Relaxed structures from a DFT study of gaseous MeC≡CMe; name: 2-butyne

They can include metastable forms and fragments. An ion may have rearranged or come apart. Learned potentials proposed many of the starting structures.

The neutral form of the molecule with SMILES CC#CC (4 C and 6 H atoms, singlet), relaxed in ωB97X-D3(BJ):
10
pbc="F F F"
C 2.055 -0.031 0.204
C 0.597 -0.009 0.059
C -0.597 0.009 -0.059
C -2.055 0.031 -0.204
H 2.528 -0.429 -0.697
H 2.443 0.975 0.376
H 2.352 -0.658 1.048
H -2.349 0.617 -1.078
H -2.526 0.475 0.676
H -2.448 -0.981 -0.325

The cation of the molecule with SMILES CC#CC (4 C and 6 H atoms, charge +1, doublet), relaxed in ωB97X-D3(BJ):
10
pbc="F F F"
C 2.042 -0.014 0.178
C 0.62 0.001 0.047
C -0.62 -0.002 -0.046
C -2.042 0.014 -0.178
H 2.517 -0.494 -0.682
H 2.438 0.987 0.37
H 2.266 -0.635 1.065
H -2.266 0.64 -1.061
H -2.518 0.488 0.685
H -2.437 -0.986 -0.377

The neutral form of the molecule with SMILES [CH2]C#CC (4 C and 5 H atoms, doublet), relaxed in ωB97X-D3(BJ):
9
pbc="F F F"
C 2.206 0.385 -0.198
C 0.859 0.149 -0.075
C -0.337 -0.061 0.035
C -1.77 -0.31 0.161
H 2.892 0.095 0.588
H 2.604 0.866 -1.084
H -2.33 0.628 0.12
H -2.125 -0.948 -0.654
H -1.998 -0.805 1.108

The cation of the molecule with SMILES [CH2]C#CC (4 C and 5 H atoms, charge +1, singlet), relaxed in ωB97X-D3(BJ):
9
pbc="F F F"
C 2.158 0.051 0.457
C 0.851 0.031 0.193
C -0.358 0.018 -0.046
C -1.753 -0.02 -0.347
H 2.587 -0.63 1.191
H 2.818 0.747 -0.057
H -2.113 0.944 -0.715
H -1.852 -0.747 -1.172
H -2.338 -0.395 0.495

The anion of the molecule with SMILES [CH2]C#CC (4 C and 5 H atoms, charge -1, singlet), relaxed in ωB97X-D3(BJ):
9
pbc="F F F"
C 2.05 0.201 -0.231
C 0.734 0.451 -0.049
C -0.488 0.751 0.126
C -1.632 -0.223 0.179
H 2.719 0.042 0.611
H 2.496 0.205 -1.223
H -2.378 0.004 -0.595
H -1.334 -1.281 0.048
H -2.168 -0.15 1.134
